Relaxed structures from a DFT study of interstitial Si in HfZrO4 (P21)

They can include metastable forms and reference structures, such as a clean host or a free molecule. Learned potentials proposed many of the starting structures, and made any amorphous part.

A periodic cell (Hf32O128SiZr32, charge +1, atomic moments summing to 0.7 μB), relaxed in r2SCAN:
193
Lattice="10.1016 -10.1551 -0.0009 -10.1016 -10.1551 0.0009 -10.097 0 -10.5312" pbc="T T T"
Hf -13.967 -15.215 -10.356
Hf -8.966 -15.141 -10.379
Hf -19.04 -10.193 -10.369
Hf -13.967 -10.186 -10.393
Hf -8.935 -10.126 -10.368
Hf -3.883 -10.136 -10.382
Hf -13.941 -5.054 -10.366
Hf -8.926 -5.067 -10.359
O -7.907 -11.925 -9.85
O -7.941 -1.879 -9.901
O -12.962 -11.949 -9.838
O -2.848 -11.947 -9.849
O -13.02 -6.861 -9.815
O -7.907 -6.869 -9.836
O -2.816 -6.853 -9.829
O -7.666 -17.328 -9.671
O -15.335 -8.857 -9.467
O -10.304 -13.933 -9.339
O -5.222 -13.936 -9.322
O -10.318 -8.866 -9.332
O -5.252 -8.864 -9.345
O -0.263 -8.897 -9.322
O -10.308 -3.81 -9.336
O -5.241 -3.787 -9.329
O -10.172 -16.48 -9.167
O -5.237 -11.404 -9.153
O -0.227 -11.444 -9.17
O -15.353 -11.388 -9.137
O -10.293 -11.403 -9.143
O -10.305 -6.339 -9.131
O -5.222 -6.328 -9.137
O -5.424 -16.512 -9.02
O -7.915 -14.436 -8.679
O -8.121 -19.907 -8.56
O -12.987 -14.511 -8.608
O -2.903 -14.517 -8.605
O -13.017 -9.466 -8.604
O -2.926 -9.474 -8.608
O -7.961 -9.444 -8.614
O -7.949 -4.369 -8.603
Si -6.593 -17.601 -8.322
Zr -13.99 -12.659 -8.059
Zr -8.922 -12.65 -8.077
Zr -3.842 -12.63 -8.095
Zr -8.925 -7.596 -8.071
Zr -3.872 -7.6 -8.071
Zr -8.905 -2.496 -8.078
Zr -9.099 -17.919 -7.984
Zr -13.947 -7.66 -8
Zr -6.233 -10.122 -7.758
Zr -11.288 -15.243 -7.744
Zr -1.221 -10.188 -7.743
Zr -16.345 -10.079 -7.712
Zr -11.285 -10.14 -7.727
Zr -11.274 -5.05 -7.728
Zr -6.237 -5.06 -7.739
Zr -6.229 -14.906 -7.64
O -7.374 -16.644 -7.174
O -12.257 -11.982 -7.197
O -7.158 -12.024 -7.22
O -2.148 -12.003 -7.188
O -12.266 -6.9 -7.173
O -7.207 -6.904 -7.203
O -2.146 -6.925 -7.212
O -7.213 -1.832 -7.171
O -9.905 -13.983 -6.702
O -9.909 -8.873 -6.671
O -4.885 -8.851 -6.696
O -9.903 -3.799 -6.674
O -4.864 -3.794 -6.67
O -4.791 -13.851 -6.604
O 0.119 -8.957 -6.597
O -4.895 -16.42 -6.457
O -14.967 -11.414 -6.468
O -9.885 -11.425 -6.484
O -4.845 -11.359 -6.49
O 0.189 -11.437 -6.465
O -14.806 -8.93 -6.527
O -9.907 -6.336 -6.473
O -4.849 -6.327 -6.473
O 0.142 -6.374 -6.428
O -2.175 -14.504 -5.952
O -7.253 -9.423 -5.984
O -2.233 -9.401 -5.993
O 2.832 -9.34 -5.953
O -7.239 -4.341 -5.961
O -2.194 -4.342 -5.982
O -7.252 -14.353 -5.921
O -12.247 -9.44 -5.944
Hf -11.27 -12.701 -5.459
Hf -6.23 -7.605 -5.455
Hf -6.223 -2.524 -5.45
Hf -6.161 -17.777 -5.411
Hf -1.162 -12.7 -5.426
Hf -6.192 -12.604 -5.398
Hf -11.279 -7.608 -5.439
Hf -1.196 -7.626 -5.418
Hf -8.912 -15.25 -5.118
Hf -3.863 -15.214 -5.08
Hf -13.953 -10.166 -5.068
Hf 1.169 -10.163 -5.083
Hf -8.941 -10.134 -5.11
Hf -3.871 -10.135 -5.117
Hf -8.923 -5.066 -5.111
Hf -3.886 -5.048 -5.114
O -2.855 -17.032 -4.565
O -2.84 -11.947 -4.569
O 2.21 -11.937 -4.559
O -7.917 -6.874 -4.583
O 2.237 -6.87 -4.585
O -2.854 -6.85 -4.585
O -2.84 -1.831 -4.57
O -7.874 -11.885 -4.548
O -5.245 -13.941 -4.052
O -0.185 -13.948 -4.053
O -10.305 -8.868 -4.06
O -5.246 -8.882 -4.114
O -0.194 -8.875 -4.052
O -5.246 -3.79 -4.064
O -0.182 -3.811 -4.097
O 4.844 -8.864 -4.027
O -0.195 -16.483 -3.874
O -10.286 -11.42 -3.885
O -5.196 -11.419 -3.879
O -0.18 -11.412 -3.862
O 4.88 -11.411 -3.861
O -5.242 -6.334 -3.878
O -0.163 -6.344 -3.854
O -5.211 -16.486 -3.849
O -7.955 -14.538 -3.35
O 2.16 -14.51 -3.35
O -7.955 -9.417 -3.369
O -2.864 -9.416 -3.378
O -2.889 -19.596 -3.333
O -2.878 -14.517 -3.335
O 2.147 -9.455 -3.333
O -2.893 -4.378 -3.345
Zr -3.834 -7.593 -2.861
Zr -3.859 -17.751 -2.783
Zr -8.931 -12.699 -2.821
Zr -3.851 -12.687 -2.792
Zr 1.191 -12.666 -2.808
Zr -8.964 -7.601 -2.835
Zr 1.196 -7.603 -2.794
Zr -3.861 -2.527 -2.799
Zr -6.276 -10.214 -2.552
Zr -6.233 -15.211 -2.468
Zr -1.175 -15.208 -2.463
Zr -11.283 -10.148 -2.468
Zr -1.172 -10.123 -2.47
Zr 3.87 -10.137 -2.462
Zr -1.172 -5.073 -2.487
Zr -6.225 -5.028 -2.496
O -7.194 -12.039 -1.965
O -7.241 -6.883 -1.962
O -2.128 -17.047 -1.927
O -2.155 -11.964 -1.92
O 2.901 -11.996 -1.925
O -2.156 -6.903 -1.927
O 2.902 -6.903 -1.932
O -2.16 -1.825 -1.924
O -4.872 -8.927 -1.536
O -4.856 -13.961 -1.396
O 0.202 -13.943 -1.38
O -9.921 -8.875 -1.4
O 0.169 -8.858 -1.393
O 5.234 -8.875 -1.398
O -4.871 -3.797 -1.399
O 0.166 -3.805 -1.416
O -4.839 -16.492 -1.198
O 0.247 -16.488 -1.194
O -9.907 -11.43 -1.23
O -4.861 -11.427 -1.222
O 0.197 -11.403 -1.21
O 5.241 -11.415 -1.205
O -4.822 -6.341 -1.234
O 0.187 -6.334 -1.192
O -7.26 -9.478 -0.773
O -2.186 -14.475 -0.703
O 2.861 -14.519 -0.704
O -2.218 -9.393 -0.709
O 2.843 -9.397 -0.707
O 7.896 -9.394 -0.71
O 2.859 -4.358 -0.702
O -2.218 -4.337 -0.704
Hf -6.169 -7.717 -0.486
Hf -1.165 -17.758 -0.183
Hf -6.224 -12.699 -0.176
Hf -1.181 -12.66 -0.171
Hf 3.868 -12.679 -0.176
Hf -1.197 -7.593 -0.162
Hf 3.875 -7.596 -0.176
Hf -1.163 -2.534 -0.177

A periodic cell (Hf32O128SiZr32, charge +3, atomic moments summing to 0.7 μB), relaxed in r2SCAN:
193
Lattice="10.1016 -10.1551 -0.0009 -10.1016 -10.1551 0.0009 -10.097 0 -10.5312" pbc="T T T"
Hf -13.978 -15.219 -10.358
Hf -8.909 -15.166 -10.402
Hf -3.863 -10.157 -10.379
Hf -19.032 -10.147 -10.397
Hf -14.007 -10.137 -10.429
Hf -8.915 -10.149 -10.373
Hf -13.934 -5.1 -10.352
Hf -8.9 -5.094 -10.355
O -7.906 -6.901 -9.854
O -7.533 -17.126 -9.774
O -12.927 -11.896 -9.828
O -7.886 -11.95 -9.83
O -2.827 -11.945 -9.826
O -12.959 -6.878 -9.801
O -2.805 -6.83 -9.828
O -17.815 -11.707 -9.676
O -15.428 -8.681 -9.66
O -10.323 -8.891 -9.354
O -5.222 -8.88 -9.384
O -10.214 -19.017 -9.332
O -5.232 -14.011 -9.315
O -10.268 -13.946 -9.343
O -10.269 -3.783 -9.323
O -5.23 -3.761 -9.306
O -10.212 -16.461 -9.182
O -0.181 -11.398 -9.188
O -15.272 -11.356 -9.139
O -10.278 -11.424 -9.118
O -5.218 -11.441 -9.136
O -10.285 -6.341 -9.131
O -5.218 -6.316 -9.135
O -5.256 -16.599 -8.85
O -13.039 -9.454 -8.67
O -7.662 -19.196 -8.642
Si -6.404 -17.941 -8.56
O -12.968 -14.45 -8.621
O -7.917 -14.525 -8.632
O -2.869 -14.522 -8.619
O -7.957 -9.454 -8.625
O -2.864 -9.435 -8.643
O -7.939 -4.391 -8.62
Zr -8.892 -12.683 -8.076
Zr -3.835 -12.681 -8.079
Zr -13.963 -12.635 -8.062
Zr -8.901 -7.607 -8.071
Zr -3.864 -7.594 -8.083
Zr -9.137 -17.726 -8.012
Zr -13.751 -7.663 -8.007
Zr -8.947 -2.522 -8.044
Zr -11.305 -15.194 -7.751
Zr -11.284 -10.161 -7.776
Zr -6.232 -10.147 -7.765
Zr -6.199 -15.095 -7.678
Zr -16.665 -10.574 -7.745
Zr -1.209 -10.188 -7.747
Zr -11.229 -5.017 -7.723
Zr -6.223 -5.022 -7.717
O -5.456 -18.749 -7.304
O -7.244 -17.058 -7.308
O -7.186 -12.012 -7.183
O -2.144 -11.99 -7.184
O -7.183 -6.905 -7.242
O -2.103 -6.906 -7.234
O -12.215 -6.791 -7.152
O -12.303 -11.906 -7.115
O -7.116 -2.27 -7.137
O -9.903 -13.962 -6.683
O -10.003 -8.892 -6.691
O -4.88 -8.877 -6.747
O 0.164 -8.902 -6.695
O -4.822 -13.934 -6.643
O -9.869 -3.806 -6.619
O -4.788 -3.765 -6.617
O -9.898 -16.491 -6.466
O -9.903 -11.422 -6.484
O -4.845 -11.413 -6.49
O -9.876 -6.341 -6.481
O -4.812 -6.334 -6.491
O 0.174 -11.438 -6.436
O -15.034 -11.319 -6.431
O -4.891 -16.512 -6.343
O -12.557 -9.21 -6.125
O -7.246 -14.477 -5.964
O -2.183 -14.483 -5.959
O 2.811 -9.515 -5.967
O -7.277 -9.399 -6.032
O -2.208 -9.383 -6.016
O -2.16 -4.341 -5.977
O -7.138 -4.486 -5.868
Hf -6.225 -7.599 -5.486
Hf -6.242 -17.837 -5.427
Hf -11.215 -12.722 -5.443
Hf -6.185 -12.682 -5.428
Hf -1.164 -12.718 -5.396
Hf -11.269 -7.571 -5.445
Hf -1.174 -7.623 -5.437
Hf -6.183 -2.597 -5.337
Hf -8.912 -15.233 -5.083
Hf -3.863 -15.249 -5.077
Hf -3.856 -10.155 -5.15
Hf 1.161 -10.179 -5.078
Hf -8.921 -10.146 -5.136
Hf -8.894 -5.086 -5.097
Hf -3.857 -5.07 -5.117
Hf -13.863 -10.307 -5.032
O -2.821 -11.943 -4.56
O -7.942 -6.92 -4.623
O -2.826 -6.862 -4.607
O 2.208 -6.881 -4.63
O -2.82 -17.002 -4.539
O -7.82 -11.882 -4.52
O 2.237 -11.942 -4.544
O -2.779 -1.846 -4.513
O -5.14 -19.087 -4.259
O -5.232 -8.909 -4.197
O -5.243 -13.987 -4.056
O -10.338 -8.9 -4.117
O -0.182 -8.882 -4.08
O -0.169 -3.811 -4.068
O -0.18 -13.962 -4.024
O -5.187 -3.823 -4.014
O -0.198 -16.49 -3.885
O -5.177 -11.468 -3.903
O -10.246 -11.436 -3.872
O -5.23 -6.356 -3.89
O -0.163 -6.346 -3.87
O -5.233 -16.548 -3.805
O 4.936 -11.472 -3.799
O -0.159 -11.43 -3.835
O -2.844 -19.628 -3.35
O 2.195 -14.473 -3.365
O -7.958 -9.406 -3.422
O -2.846 -9.424 -3.416
O 2.205 -9.408 -3.361
O -7.933 -14.538 -3.349
O -2.874 -14.52 -3.328
O -2.863 -4.392 -3.341
Zr -8.997 -7.621 -2.881
Zr -3.811 -7.621 -2.892
Zr -3.843 -17.777 -2.818
Zr -8.912 -12.72 -2.8
Zr -3.831 -12.707 -2.798
Zr 1.196 -12.686 -2.786
Zr 1.196 -7.61 -2.802
Zr -3.816 -2.573 -2.72
Zr -6.295 -10.272 -2.642
Zr -6.211 -15.231 -2.458
Zr -1.174 -15.211 -2.451
Zr -11.259 -10.168 -2.473
Zr 3.864 -10.187 -2.48
Zr -1.18 -10.146 -2.478
Zr -1.162 -5.083 -2.468
Zr -6.198 -5.009 -2.51
O -7.326 -6.77 -2.081
O -2.137 -17.059 -1.928
O -7.208 -12.037 -1.907
O -2.152 -11.973 -1.915
O 2.913 -11.985 -1.903
O -2.159 -6.895 -1.926
O 2.883 -6.885 -1.928
O -2.109 -1.828 -1.902
O -4.926 -8.953 -1.658
O 5.216 -8.901 -1.482
O -4.85 -13.965 -1.381
O 0.215 -13.965 -1.378
O -9.937 -8.886 -1.433
O 0.175 -8.879 -1.417
O -4.844 -3.816 -1.367
O 0.173 -3.803 -1.398
O -4.836 -16.509 -1.188
O 0.234 -16.508 -1.188
O -9.841 -11.421 -1.187
O -4.864 -11.431 -1.222
O 0.195 -11.42 -1.189
O 5.268 -11.439 -1.18
O -4.841 -6.354 -1.245
O 0.198 -6.346 -1.206
O -7.338 -9.447 -0.898
O -2.253 -9.371 -0.75
O -2.189 -14.476 -0.702
O 2.871 -14.48 -0.722
O 2.851 -9.421 -0.72
O 7.905 -9.4 -0.713
Hf -6.277 -7.712 -0.701
O -2.219 -4.331 -0.694
O 2.85 -4.301 -0.687
Hf -1.189 -17.765 -0.208
Hf -6.188 -12.685 -0.173
Hf -1.179 -12.678 -0.161
Hf 3.893 -12.695 -0.156
Hf -1.159 -7.609 -0.192
Hf 3.878 -7.618 -0.192
Hf -1.153 -2.535 -0.158

A periodic cell (Hf32O128SiZr32, charge +2), relaxed in r2SCAN:
193
Lattice="10.1016 -10.1551 -0.0009 -10.1016 -10.1551 0.0009 -10.097 0 -10.5312" pbc="T T T"
Hf -13.984 -15.222 -10.385
Hf -8.956 -15.149 -10.411
Hf -13.959 -10.189 -10.405
Hf -19.003 -10.126 -10.379
Hf -8.934 -10.134 -10.373
Hf -3.877 -10.144 -10.379
Hf -13.926 -5.065 -10.389
Hf -8.93 -5.067 -10.373
O -2.852 -6.876 -9.86
O -12.946 -11.951 -9.848
O -7.9 -11.944 -9.849
O -2.817 -11.941 -9.827
O -13.029 -6.875 -9.829
O -7.905 -6.857 -9.844
O -7.852 -1.691 -9.808
O -7.711 -17.267 -9.727
O -15.392 -8.87 -9.504
O -5.239 -13.991 -9.334
O -10.304 -13.929 -9.344
O -10.318 -8.867 -9.343
O -5.247 -8.879 -9.347
O -0.209 -8.871 -9.332
O -10.294 -3.786 -9.335
O -5.244 -3.791 -9.346
O -10.286 -16.441 -9.205
O -5.226 -11.433 -9.153
O -5.231 -6.336 -9.153
O -5.455 -16.612 -9.058
O -15.298 -11.401 -9.115
O -10.282 -11.403 -9.147
O -0.136 -11.394 -9.128
O -10.31 -6.334 -9.142
O -7.946 -14.503 -8.67
O -13.009 -14.527 -8.627
O -2.906 -14.537 -8.621
O -13.04 -9.474 -8.606
O -2.904 -9.462 -8.619
O -7.951 -9.441 -8.628
O -7.934 -4.335 -8.629
O -7.822 -19.345 -8.546
Si -6.636 -17.883 -8.438
Zr -13.965 -12.685 -8.066
Zr -8.921 -12.661 -8.084
Zr -3.855 -12.67 -8.089
Zr -8.927 -7.6 -8.083
Zr -3.869 -7.604 -8.086
Zr -9.266 -17.745 -8.015
Zr -13.991 -7.668 -8.013
Zr -8.894 -2.518 -8.05
Zr -6.235 -10.142 -7.763
Zr -6.234 -5.069 -7.757
Zr -11.325 -15.178 -7.732
Zr -6.242 -15.05 -7.705
Zr -1.234 -10.202 -7.738
Zr -11.285 -10.145 -7.736
Zr -11.287 -5.066 -7.73
Zr -16.182 -10.13 -7.622
O -7.432 -16.927 -7.274
O -12.237 -12.008 -7.207
O -7.18 -12.018 -7.217
O -2.15 -12.011 -7.194
O -12.295 -6.913 -7.178
O -7.21 -6.899 -7.212
O -2.108 -6.946 -7.248
O -7.222 -1.778 -7.156
O -9.909 -13.967 -6.688
O -4.838 -13.92 -6.657
O -9.903 -8.874 -6.687
O -4.873 -8.876 -6.706
O 0.141 -8.92 -6.66
O -9.916 -3.805 -6.674
O -4.875 -3.812 -6.683
O -4.95 -16.475 -6.487
O -9.882 -11.422 -6.49
O -4.847 -11.404 -6.494
O 0.191 -11.43 -6.457
O -14.712 -8.976 -6.488
O -9.922 -6.341 -6.487
O -4.839 -6.341 -6.494
O -9.975 -16.49 -6.444
O -14.921 -11.461 -6.434
O -7.258 -14.454 -5.98
O -2.199 -14.505 -5.968
O -7.247 -9.424 -5.999
O -2.216 -9.416 -5.988
O -7.255 -4.325 -5.986
O -2.208 -4.332 -5.986
O -12.202 -9.488 -5.928
O 2.895 -9.427 -5.92
Hf -11.248 -12.687 -5.453
Hf -11.284 -7.625 -5.452
Hf -6.228 -7.614 -5.471
Hf -6.186 -17.836 -5.438
Hf -6.205 -12.66 -5.434
Hf -1.167 -12.706 -5.427
Hf -1.206 -7.635 -5.413
Hf -6.227 -2.537 -5.442
Hf -8.921 -15.24 -5.098
Hf -3.882 -15.247 -5.103
Hf -3.878 -10.155 -5.127
Hf 1.189 -10.171 -5.087
Hf -8.93 -10.14 -5.125
Hf -8.93 -5.074 -5.12
Hf -3.898 -5.053 -5.122
Hf -13.913 -10.187 -5.025
O -2.869 -17.052 -4.585
O -2.84 -11.953 -4.576
O -7.873 -11.92 -4.565
O 2.214 -11.943 -4.551
O -7.918 -6.875 -4.605
O -2.858 -6.855 -4.612
O 2.227 -6.884 -4.616
O -2.811 -1.843 -4.546
O -5.249 -13.964 -4.08
O -0.193 -13.956 -4.059
O -10.293 -8.872 -4.07
O -5.24 -8.89 -4.127
O -0.184 -8.883 -4.079
O -5.242 -3.792 -4.072
O -0.192 -3.809 -4.085
O 4.85 -8.878 -4.018
O -5.226 -16.498 -3.866
O -0.202 -16.49 -3.887
O -10.263 -11.419 -3.874
O -5.208 -11.439 -3.893
O -0.174 -11.417 -3.867
O -5.244 -6.337 -3.902
O -0.17 -6.349 -3.866
O 4.898 -11.428 -3.846
O -7.948 -14.531 -3.365
O -2.892 -14.536 -3.357
O 2.16 -14.507 -3.371
O -7.942 -9.421 -3.39
O -2.862 -9.418 -3.393
O -2.871 -19.591 -3.32
O 2.15 -9.457 -3.332
O -2.9 -4.397 -3.348
Zr -8.961 -7.604 -2.858
Zr -3.828 -7.595 -2.879
Zr -3.881 -17.754 -2.8
Zr -8.914 -12.693 -2.815
Zr -3.853 -12.701 -2.811
Zr 1.194 -12.669 -2.81
Zr 1.196 -7.612 -2.805
Zr -3.839 -2.537 -2.786
Zr -6.261 -10.207 -2.566
Zr -6.232 -15.217 -2.476
Zr -1.181 -15.209 -2.479
Zr -11.264 -10.15 -2.471
Zr -1.173 -10.132 -2.483
Zr 3.877 -10.146 -2.463
Zr -1.17 -5.066 -2.487
Zr -6.22 -5.013 -2.523
O -7.241 -6.855 -2.002
O -2.14 -17.05 -1.947
O -7.203 -12.015 -1.944
O -2.16 -11.971 -1.935
O 2.906 -12.001 -1.923
O -2.156 -6.9 -1.938
O 2.892 -6.896 -1.936
O -2.128 -1.826 -1.917
O -4.871 -8.908 -1.548
O -4.866 -13.96 -1.411
O 0.2 -13.95 -1.392
O -9.916 -8.871 -1.412
O 0.167 -8.86 -1.407
O 5.241 -8.88 -1.396
O -4.867 -3.796 -1.405
O 0.172 -3.787 -1.414
O -4.811 -6.322 -1.275
O -4.856 -16.494 -1.215
O 0.24 -16.495 -1.209
O -9.869 -11.393 -1.188
O -4.865 -11.425 -1.219
O 0.197 -11.407 -1.216
O 5.256 -11.423 -1.199
O 0.184 -6.329 -1.204
O -7.268 -9.428 -0.811
O -2.195 -14.481 -0.717
O 2.857 -14.514 -0.722
O -2.216 -9.398 -0.719
O 2.844 -9.402 -0.712
O 7.91 -9.408 -0.707
O -2.209 -4.319 -0.707
O 2.835 -4.311 -0.712
Hf -6.17 -7.661 -0.533
Hf -1.203 -17.76 -0.225
Hf -6.224 -12.679 -0.169
Hf -1.177 -12.665 -0.184
Hf 3.875 -12.689 -0.181
Hf -1.198 -7.597 -0.174
Hf 3.87 -7.609 -0.18
Hf -1.144 -2.514 -0.168

A periodic cell (Hf32O128SiZr32, charge +2), relaxed in r2SCAN:
193
Lattice="10.1016 -10.1551 -0.0009 -10.1016 -10.1551 0.0009 -10.097 0 -10.5312" pbc="T T T"
Hf -13.961 -15.276 -10.41
Hf -8.934 -15.213 -10.367
Hf -13.93 -10.145 -10.375
Hf -8.93 -10.149 -10.36
Hf -3.882 -10.14 -10.367
Hf -19.089 -10.038 -10.404
Hf -13.99 -5.066 -10.378
Hf -8.916 -5.082 -10.34
O -7.911 -17.024 -9.847
O -13.009 -11.948 -9.814
O -7.909 -11.944 -9.835
O -2.837 -11.938 -9.84
O -12.934 -6.865 -9.829
O -7.898 -6.867 -9.844
O -2.856 -6.873 -9.835
O -7.658 -2.17 -9.642
O -15.324 -13.933 -9.504
O -5.255 -13.952 -9.344
O -10.315 -13.947 -9.334
O -15.34 -8.897 -9.321
O -10.305 -8.876 -9.329
O -5.249 -8.865 -9.331
O -0.219 -8.849 -9.336
O -10.369 -3.792 -9.319
O -5.238 -16.503 -9.154
O -0.124 -11.383 -9.183
O -10.288 -16.483 -9.141
O -10.307 -11.415 -9.132
O -5.231 -11.411 -9.141
O -10.284 -6.339 -9.139
O -5.231 -6.313 -9.13
O -15.51 -11.483 -8.998
O -7.944 -19.566 -8.67
O -2.927 -14.55 -8.611
O -13.012 -14.55 -8.606
O -7.957 -14.525 -8.617
O -13.008 -9.454 -8.609
O -7.946 -9.432 -8.61
O -2.905 -9.438 -8.613
O -8.036 -4.433 -8.542
Si -6.54 -2.477 -8.378
Zr -8.923 -17.739 -8.074
Zr -8.927 -12.676 -8.071
Zr -3.878 -12.681 -8.074
Zr -13.958 -7.579 -8.092
Zr -8.9 -7.587 -8.054
Zr -3.888 -7.586 -8.057
Zr -13.896 -12.758 -8.002
Zr -9.229 -2.59 -8.016
Zr -6.237 -15.216 -7.756
Zr -11.272 -15.226 -7.723
Zr -11.27 -10.123 -7.727
Zr -6.238 -10.143 -7.742
Zr -1.224 -10.123 -7.729
Zr -16.346 -9.899 -7.662
Zr -11.349 -5.129 -7.736
Zr -6.185 -5.018 -7.687
O -7.172 -17.111 -7.214
O -12.264 -11.983 -7.173
O -7.211 -11.979 -7.202
O -2.12 -12.018 -7.235
O -12.259 -6.938 -7.183
O -7.23 -6.878 -7.154
O -2.148 -6.919 -7.198
O -7.417 -1.602 -7.237
O -9.903 -13.953 -6.669
O -4.885 -13.944 -6.705
O -9.91 -8.877 -6.664
O -4.873 -8.878 -6.668
O 0.187 -8.9 -6.69
O -14.924 -8.815 -6.627
O -9.986 -3.851 -6.644
O -9.883 -16.504 -6.483
O -4.849 -16.466 -6.489
O -15.053 -11.383 -6.463
O -9.914 -11.414 -6.474
O -4.845 -11.414 -6.479
O -9.921 -6.351 -6.453
O -4.851 -6.354 -6.458
O -4.674 -3.864 -6.523
O 0.144 -11.443 -6.448
O -7.252 -14.505 -5.992
O -2.229 -14.486 -5.99
O -12.292 -9.434 -5.957
O -7.249 -9.409 -5.968
O -2.206 -9.421 -5.979
O 2.836 -9.338 -5.953
O -2.127 -4.38 -5.943
O -7.24 -4.302 -5.931
Hf -6.23 -12.692 -5.459
Hf -1.163 -7.617 -5.451
Hf -6.201 -17.716 -5.411
Hf -11.272 -12.696 -5.429
Hf -1.205 -12.713 -5.41
Hf -11.27 -7.627 -5.418
Hf -6.226 -7.603 -5.445
Hf -6.181 -2.58 -5.395
Hf -8.933 -15.215 -5.111
Hf -3.877 -15.226 -5.121
Hf -13.98 -10.165 -5.09
Hf -8.923 -10.151 -5.107
Hf 1.171 -10.166 -5.099
Hf -3.904 -10.128 -5.109
Hf -8.92 -5.093 -5.088
Hf -3.837 -5.096 -5.057
O -2.839 -17.028 -4.565
O -7.918 -11.953 -4.584
O -2.86 -11.93 -4.598
O 2.229 -11.948 -4.594
O -2.834 -6.916 -4.558
O -2.869 -1.817 -4.581
O -7.892 -6.859 -4.546
O 2.236 -6.817 -4.546
O -5.243 -13.972 -4.129
O -0.183 -13.96 -4.073
O -5.256 -8.872 -4.058
O -0.195 -8.888 -4.082
O 4.848 -8.885 -4.065
O -0.199 -3.795 -4.058
O -10.294 -8.876 -4.047
O -5.257 -3.8 -4.018
O -5.198 -16.518 -3.887
O -0.176 -16.494 -3.861
O -10.306 -11.412 -3.873
O -5.252 -11.418 -3.88
O -0.175 -11.426 -3.861
O -5.213 -6.342 -3.853
O -0.176 -6.343 -3.878
O 4.883 -11.424 -3.847
O -7.949 -14.487 -3.379
O -2.856 -14.487 -3.391
O 2.14 -9.459 -3.356
O -2.89 -19.608 -3.349
O 2.147 -14.533 -3.331
O -2.905 -9.466 -3.342
O -7.945 -9.433 -3.349
O -2.88 -4.366 -3.332
Zr -3.832 -12.677 -2.869
Zr -3.854 -17.78 -2.798
Zr -8.971 -12.68 -2.837
Zr 1.193 -12.687 -2.798
Zr -8.907 -7.588 -2.807
Zr -3.857 -7.611 -2.789
Zr 1.169 -7.62 -2.811
Zr -3.873 -2.531 -2.785
Zr -6.283 -15.31 -2.571
Zr -1.173 -15.206 -2.48
Zr -11.287 -10.127 -2.47
Zr -6.229 -10.107 -2.494
Zr -1.18 -10.148 -2.483
Zr 3.861 -10.14 -2.47
Zr -6.232 -5.072 -2.459
Zr -1.172 -5.076 -2.463
O -7.26 -11.948 -1.957
O 2.903 -6.968 -1.956
O -2.165 -17.039 -1.922
O -2.161 -11.978 -1.927
O 2.893 -11.982 -1.932
O -7.2 -6.924 -1.916
O -2.149 -6.903 -1.916
O -2.139 -1.812 -1.943
O -4.881 -14.016 -1.564
O 0.166 -13.939 -1.401
O -9.907 -8.861 -1.377
O -4.876 -8.884 -1.393
O 0.162 -8.877 -1.409
O 5.238 -8.893 -1.401
O -4.871 -3.808 -1.394
O 0.18 -3.795 -1.395
O -4.867 -16.517 -1.22
O 0.191 -16.48 -1.211
O -9.864 -11.406 -1.189
O -4.825 -11.428 -1.236
O 0.185 -11.41 -1.199
O 5.251 -11.422 -1.202
O -4.856 -6.349 -1.199
O 0.21 -6.337 -1.203
O 2.837 -4.408 -0.796
O -2.221 -14.469 -0.717
O 2.84 -14.482 -0.707
O -7.254 -9.444 -0.699
O -2.22 -9.404 -0.702
O 2.843 -9.418 -0.702
O 7.907 -9.399 -0.71
O -2.211 -4.316 -0.71
Hf -6.173 -12.815 -0.521
Hf -1.188 -17.732 -0.174
Hf -1.186 -12.677 -0.172
Hf 3.868 -12.683 -0.175
Hf -6.233 -7.612 -0.172
Hf -1.154 -7.6 -0.169
Hf 3.872 -7.616 -0.17
Hf -1.204 -2.525 -0.215
